Relaxed structures: Fd-3m LaRh2(111) on Fd-3m LaMg2(111)

4 cells of LaRh2(111) on 3 of LaMg2(111), with [1-10] along [1-21]; the film is strained by −0.6% and −0.6% in the plane and +0.6% along its normal. The learned potential PET-MAD placed the film on the substrate, for up to three pairs of terminations. DFT then relaxed up to 6 Å on each side of the interface, with the rest of the substrate held and the rest of the film rigid, and the same atoms of each slab alone.

The strained slab of Fd-3m LaRh2(111) alone (24 La and 48 Rh atoms), relaxed in r2SCAN+rVV10:
72
Lattice="0 10.7273 0 -9.2902 -5.3637 0 0 0 25.6" pbc="T T F"
Rh -8.044 0.409 6.599
Rh -3.399 3.09 6.599
Rh -8.044 5.772 6.599
Rh -3.399 8.454 6.599
La -4.94 0.415 6.898
La -0.295 3.097 6.898
La -4.94 5.779 6.898
La -0.295 8.46 6.898
Rh -7.258 -3.598 8.68
Rh -4.949 -2.264 8.677
Rh -7.253 -0.931 8.674
Rh -2.613 -0.916 8.68
Rh -0.304 0.418 8.677
Rh -7.258 1.766 8.68
Rh -2.608 1.751 8.674
Rh -4.949 3.099 8.677
Rh -7.253 4.433 8.674
Rh -2.613 4.447 8.68
Rh -0.304 5.781 8.677
Rh -2.608 7.114 8.674
La -4.938 0.418 10.324
La -0.293 3.1 10.324
La -4.938 5.782 10.324
La -0.293 8.464 10.324
Rh -6.493 -2.272 10.878
Rh -1.848 0.41 10.878
Rh -6.493 3.092 10.878
Rh -1.848 5.774 10.878
La -8.037 0.415 11.431
La -3.392 3.097 11.431
La -8.037 5.778 11.431
La -3.392 8.46 11.431
Rh -8.037 -2.264 13.103
Rh -5.715 -0.922 13.1
Rh -3.392 0.418 13.103
Rh -5.712 1.761 13.102
Rh -1.07 1.76 13.1
Rh -8.037 3.1 13.103
Rh -5.715 4.442 13.1
Rh -1.067 4.443 13.102
Rh -3.392 5.782 13.103
Rh -5.712 7.124 13.102
Rh -1.07 7.123 13.1
Rh -1.067 9.806 13.102
La -8.042 0.42 14.739
La -3.397 3.102 14.739
La -8.042 5.783 14.739
La -3.397 8.465 14.739
Rh -4.944 0.417 15.37
Rh -0.299 3.098 15.37
Rh -4.944 5.78 15.37
Rh -0.299 8.462 15.37
La -6.494 -2.263 15.762
La -1.849 0.419 15.762
La -6.494 3.101 15.762
La -1.849 5.783 15.762
Rh -8.798 -3.627 17.505
Rh -8.793 -0.907 17.506
Rh -4.153 -0.946 17.505
Rh -6.507 0.417 17.51
Rh -8.798 1.736 17.505
Rh -4.148 1.775 17.506
Rh -1.862 3.099 17.51
Rh -4.153 4.418 17.505
Rh -8.793 4.457 17.506
Rh -6.507 5.781 17.51
Rh -4.148 7.139 17.506
Rh -1.862 8.463 17.51
La -6.488 -2.256 18.967
La -1.843 0.426 18.967
La -6.488 3.108 18.967
La -1.843 5.79 18.967

The interface (42 La, 36 Mg and 48 Rh atoms), relaxed in r2SCAN+rVV10:
126
Lattice="0 10.7273 0 -9.2902 -5.3637 0 0 0 40.32" pbc="T T F"
La -6.202 -0.009 6.515
La -3.106 5.355 6.515
La -0.009 10.718 6.515
Mg -6.2 3.571 6.839
Mg -0.007 3.571 6.839
Mg -3.103 8.934 6.839
La -6.191 -3.574 7.61
La -9.288 1.789 7.61
La -3.094 1.789 7.61
Mg -9.289 -3.576 9.452
Mg -7.743 -0.895 9.452
Mg -4.647 -0.898 9.457
Mg -1.55 -0.895 9.452
Mg -6.192 1.787 9.452
Mg -7.744 4.466 9.457
Mg -4.646 4.468 9.452
Mg -1.55 4.466 9.457
Mg -3.095 7.151 9.452
La -6.193 -3.576 11.336
La -3.097 1.788 11.336
La 0 7.152 11.336
Mg -6.193 0 11.968
Mg 0 0 11.968
Mg -3.097 5.364 11.968
La -3.097 -1.788 12.601
La -6.193 3.576 12.601
La 0 3.576 12.601
Mg -7.742 -4.47 14.497
Mg -6.193 -1.788 14.497
Mg -7.742 0.894 14.497
Mg -4.645 0.894 14.497
Mg -1.548 0.894 14.497
Mg -3.097 3.576 14.497
Mg -4.645 6.258 14.497
Mg -1.548 6.258 14.497
Mg 0 8.939 14.497
La -3.068 8.923 16.217
La -9.277 -1.77 16.283
La -6.211 3.547 16.345
Mg -3.068 1.759 16.999
Mg -6.138 7.136 16.967
Mg -0.032 7.188 16.978
La -6.137 -0.004 17.635
La -9.262 -5.292 17.655
La -3.067 5.339 17.997
Mg -4.553 -2.587 19.298
Mg -9.199 -0.06 19.264
Mg -7.613 -2.667 19.448
Mg -2.932 -0.148 19.447
Mg -7.642 2.481 19.417
Mg -6.498 5.27 19.355
Mg -1.579 2.537 19.509
Mg -4.609 2.826 19.45
Rh -8.184 -4.451 21.275
Rh -3.133 3.93 21.28
Mg -1.849 6.432 21.335
Rh -3.304 -1.864 21.409
Rh -8.232 0.955 21.438
La -0.327 9.406 21.708
La -5.36 0.517 21.762
La -5.077 6.281 22.042
La -0.182 3.598 22.136
Rh -4.931 3.633 23.417
Rh -2.657 -0.299 23.517
Rh -7.284 2.373 23.515
Rh -2.6 2.35 23.453
Rh -7.255 5.016 23.541
Rh -7.262 -3.022 23.613
Rh -4.942 -1.687 23.576
Rh -0.304 0.972 23.621
Rh -7.289 -0.309 23.675
Rh -2.64 5.031 23.651
Rh -0.318 6.416 23.661
Rh -2.616 7.731 23.668
La -4.904 1.065 25.101
La -0.274 9.066 25.151
La -0.298 3.703 25.338
La -4.955 6.385 25.284
Rh -6.448 3.699 25.732
Rh -6.472 -1.674 25.798
Rh -1.869 1.044 25.759
Rh -1.86 6.365 25.82
La -8.04 -4.37 26.316
La -3.384 -1.613 26.322
La -7.984 1.054 26.342
La -3.412 3.68 26.304
Rh -5.701 -2.997 27.988
Rh -8.027 -1.658 27.99
Rh -5.705 -0.317 27.987
Rh -1.056 -0.316 27.988
Rh -3.381 1.024 27.99
Rh -5.701 2.366 27.988
Rh -1.06 2.365 27.987
Rh -8.027 3.705 27.99
Rh -5.705 5.047 27.987
Rh -1.056 5.048 27.988
Rh -3.381 6.387 27.99
Rh -1.06 7.729 27.987
La -8.031 -4.339 29.625
La -3.386 -1.657 29.625
La -8.031 1.025 29.625
La -3.386 3.707 29.625
Rh -4.933 1.022 30.257
Rh -0.288 3.704 30.257
Rh -4.933 6.386 30.257
Rh -0.288 9.068 30.257
La -6.483 -1.657 30.649
La -1.838 1.025 30.649
La -6.483 3.706 30.649
La -1.838 6.388 30.649
Rh -8.788 -3.022 32.391
Rh -8.782 -0.301 32.393
Rh -4.143 -0.34 32.391
Rh -6.496 1.023 32.397
Rh -8.788 2.342 32.391
Rh -4.137 2.381 32.393
Rh -1.851 3.704 32.397
Rh -4.143 5.024 32.391
Rh -8.782 5.062 32.393
Rh -6.496 6.386 32.397
Rh -4.137 7.744 32.393
Rh -1.851 9.068 32.397
La -6.477 -1.65 33.853
La -1.832 1.032 33.853
La -6.477 3.713 33.853
La -1.832 6.395 33.853

The interface (42 La, 36 Mg and 48 Rh atoms), relaxed in r2SCAN+rVV10:
126
Lattice="0 10.7273 0 -9.2902 -5.3637 0 0 0 40.32" pbc="T T F"
La -6.202 -0.009 6.785
La -3.106 5.355 6.785
La -0.009 10.718 6.785
Mg -6.2 3.571 7.11
Mg -0.007 3.571 7.11
Mg -3.103 8.934 7.11
La -6.191 -3.574 7.88
La -9.288 1.789 7.88
La -3.094 1.789 7.88
Mg -9.289 -3.576 9.722
Mg -7.743 -0.895 9.723
Mg -4.647 -0.898 9.727
Mg -1.55 -0.895 9.723
Mg -6.192 1.787 9.722
Mg -7.744 4.466 9.727
Mg -4.646 4.468 9.723
Mg -1.55 4.466 9.727
Mg -3.095 7.151 9.722
La -6.193 -3.576 11.607
La -3.097 1.788 11.607
La 0 7.152 11.607
Mg -6.193 0 12.239
Mg 0 0 12.239
Mg -3.097 5.364 12.239
La -3.097 -1.788 12.871
La -6.193 3.576 12.871
La 0 3.576 12.871
Mg -7.742 -4.47 14.767
Mg -6.193 -1.788 14.767
Mg -7.742 0.894 14.767
Mg -4.645 0.894 14.767
Mg -1.548 0.894 14.767
Mg -3.097 3.576 14.767
Mg -4.645 6.258 14.767
Mg -1.548 6.258 14.767
Mg 0 8.939 14.767
La -0.304 3.76 16.659
La -6.167 3.51 16.995
La -3.051 8.946 16.979
Mg -5.884 6.967 17.252
Mg -3.069 1.715 17.507
Mg -9.214 1.81 17.509
La -6.082 -0.05 17.567
La -9.209 5.324 17.621
La -2.96 5.276 17.803
Mg -7.752 -2.662 18.832
Mg -1.411 2.714 20.105
Mg -6.226 5.471 20.105
Mg -1.516 8.132 20.135
Mg -4.705 -2.62 20.166
Mg -9.215 -0.048 20.174
Mg -4.635 2.736 20.187
Mg -6.223 -0.042 20.605
Mg -9.209 -5.227 20.703
La -3.081 0.052 21.193
La -7.716 2.729 21.197
La -3.078 5.432 21.213
La -7.715 -2.62 21.733
Rh -3.074 2.718 22.551
Rh -5.385 4.076 22.596
Rh -5.361 6.751 22.62
Rh -0.743 6.765 22.578
Rh -3.053 8.098 22.62
Rh -5.389 1.419 22.654
Rh -0.797 4.096 22.66
Rh -0.753 9.418 22.738
Rh -5.338 -1.27 22.786
Rh -7.73 0.086 22.771
Rh -0.794 1.4 22.827
Rh -7.672 5.375 22.837
La -3.067 0.055 24.42
La -7.705 2.716 24.421
La -3.063 5.412 24.401
La -7.696 -2.632 24.697
Rh -4.593 2.745 24.833
Rh -9.274 -5.344 24.938
Rh -0.023 5.42 24.879
Rh -4.579 8.041 24.881
La -6.14 0.069 25.524
La -1.558 2.727 25.511
La -6.134 5.356 25.511
La -1.521 8.079 25.5
Rh -8.483 -3.982 27.117
Rh -6.16 -2.642 27.12
Rh -8.479 -1.299 27.118
Rh -3.838 -1.3 27.117
Rh -1.515 0.04 27.12
Rh -8.483 1.382 27.117
Rh -3.834 1.382 27.118
Rh -6.16 2.722 27.12
Rh -8.479 4.064 27.118
Rh -3.838 4.063 27.117
Rh -1.515 5.404 27.12
Rh -3.834 6.746 27.118
La -6.163 0.039 28.791
La -1.518 2.72 28.791
La -6.163 5.402 28.791
La -1.518 8.084 28.791
Rh -7.712 -2.645 29.331
Rh -3.067 0.037 29.331
Rh -7.712 2.719 29.331
Rh -3.067 5.401 29.331
La -9.262 -5.325 29.952
La -4.617 -2.644 29.952
La -9.262 0.038 29.952
La -4.617 2.72 29.952
Rh -6.941 -3.971 31.544
Rh -9.245 -2.654 31.545
Rh -6.946 -1.314 31.546
Rh -2.296 -1.29 31.544
Rh -4.6 0.028 31.545
Rh -6.941 1.392 31.544
Rh -2.301 1.368 31.546
Rh -9.245 2.71 31.545
Rh -6.946 4.05 31.546
Rh -2.296 4.074 31.544
Rh -4.6 5.392 31.545
Rh -2.301 6.732 31.546
La -9.264 -5.325 33.365
La -4.619 -2.643 33.365
La -9.264 0.038 33.365
La -4.619 2.72 33.365
Rh -6.159 0.039 33.59
Rh -1.514 2.721 33.59
Rh -6.159 5.403 33.59
Rh -1.514 8.084 33.59

The strained slab of Fd-3m LaRh2(111) alone (24 La and 48 Rh atoms), relaxed in r2SCAN+rVV10:
72
Lattice="0 10.7273 0 -9.2902 -5.3637 0 0 0 25.6" pbc="T T F"
La -8.048 -2.266 6.638
La -3.391 0.413 6.64
La -8.038 3.092 6.64
La -3.407 5.776 6.638
Rh -7.744 0.138 8.06
Rh -5.468 1.46 8.096
Rh -3.097 2.813 8.057
Rh -0.821 4.144 8.092
Rh -7.747 5.486 8.052
Rh -5.473 6.823 8.094
Rh -3.103 8.176 8.059
Rh -0.834 9.509 8.1
Rh -5.458 -1.217 8.188
Rh -0.807 1.467 8.188
Rh -5.454 4.146 8.188
Rh -0.812 6.832 8.188
La -7.706 -2.617 9.827
La -3.064 0.067 9.831
La -7.707 2.749 9.831
La -3.058 5.43 9.828
Rh -9.247 -5.312 10.281
Rh -4.602 -2.631 10.281
Rh -9.246 0.052 10.281
Rh -4.601 2.733 10.281
La -6.157 0.054 10.891
La -1.508 2.735 10.89
La -6.152 5.418 10.89
La -1.51 8.101 10.89
Rh -8.465 -3.963 12.501
Rh -6.141 -2.623 12.504
Rh -8.461 -1.28 12.502
Rh -3.82 -1.281 12.501
Rh -1.496 0.059 12.504
Rh -8.465 1.401 12.501
Rh -3.816 1.401 12.502
Rh -6.141 2.741 12.504
Rh -8.461 4.083 12.502
Rh -3.82 4.082 12.501
Rh -1.496 5.423 12.504
Rh -3.816 6.765 12.502
La -6.145 0.057 14.175
La -1.5 2.739 14.175
La -6.145 5.421 14.175
La -1.5 8.103 14.175
Rh -7.694 -2.626 14.715
Rh -3.049 0.056 14.715
Rh -7.694 2.738 14.715
Rh -3.049 5.42 14.715
La -9.243 -5.306 15.336
La -4.598 -2.625 15.336
La -9.243 0.057 15.336
La -4.598 2.739 15.336
Rh -6.923 -3.953 16.928
Rh -9.227 -2.635 16.929
Rh -6.928 -1.295 16.93
Rh -2.278 -1.271 16.928
Rh -4.582 0.047 16.929
Rh -6.923 1.411 16.928
Rh -2.283 1.387 16.93
Rh -9.227 2.729 16.929
Rh -6.928 4.069 16.93
Rh -2.278 4.093 16.928
Rh -4.582 5.411 16.929
Rh -2.283 6.751 16.93
La -9.246 -5.306 18.749
La -4.601 -2.624 18.749
La -9.246 0.057 18.749
La -4.601 2.739 18.749
Rh -6.141 0.058 18.974
Rh -1.496 2.74 18.974
Rh -6.141 5.421 18.974
Rh -1.496 8.103 18.974
